Crystal record: Zr2SnAsTe2 (P-4m2)

Zr2SnAsTe2 was built from Zr2GeAsTe2 (P-4m2; itself a constructed crystal) by replacing Ge by Sn.

Method
The geometry is from r2SCAN+D3(BJ) (500 eV cutoff) under symmetry constraints. Values from the hybrid HSE06+D3(BJ) and rVV10 follow a separate relaxation.

Computing times, on virtual CPUs of a shared Intel Xeon server
Method | k-points | One run
r2SCAN+D3(BJ) | 10×10×4 | 3.3 min on 1 CPU
rVV10 | 10×10×4 | 1.9 min on 1 CPU
HSE06+D3(BJ) | 8×8×3 | 2.8 min on 4 CPUs
One run is the wall time to compute the 6-atom cell from scratch, at fixed geometry with those k-points, plus any analysis of its bands, orbitals and charges, which differs between methods.

HSE06+D3(BJ): In tests on layered crystals, this functional made a layer's own lattice about 1% too small, and put the layers about 3% too close. HSE06+D3(BJ) tends to make a metal's bands too wide and its moments too large, so a GGA is often nearer to measurement. The density of states is a broadened average over interpolated bands, and can be 20% or more from the value at the Fermi level itself.

Structure
The crystal is tetragonal (P-4m2). Its primitive cell in extended XYZ format, in Å:
6
Lattice="4.0118 0 0 0 4.0118 0 0 0 8.5972" pbc="T T T"
Sn 0 0 0
As 2.006 2.006 0
Zr 0 2.006 2.183
Zr 2.006 0 6.414
Te 0 2.006 5.355
Te 2.006 0 3.242

Properties
Property | Method and value
Formation energy (eV/atom) | r2SCAN+D3(BJ) gives −0.897, HSE06+D3(BJ) gives −1.001, rVV10 gives −0.677
Volume per atom (Å³) | r2SCAN+D3(BJ) gives 23.06, HSE06+D3(BJ) gives 21.84, rVV10 gives 24.36
Bulk modulus (GPa) | rVV10 gives 80
Density of states at E_F (states/eV per atom) | r2SCAN+D3(BJ) gives 0.35, HSE06+D3(BJ) gives 0.27, rVV10 gives 0.41
Shear modulus (GPa) | rVV10 gives 36
Debye temperature from elasticity (K) | rVV10 gives 259
Highest phonon at Γ (cm⁻¹) | r2SCAN+D3(BJ) gives 218, HSE06+D3(BJ) gives 244, rVV10 gives 200

It has no band gap in r2SCAN+D3(BJ), and the states at the Fermi level are mainly Zr d. It has none in HSE06+D3(BJ) either.

Stability
At 0 K, r2SCAN+D3(BJ) finds no imaginary vibration at the zone centre.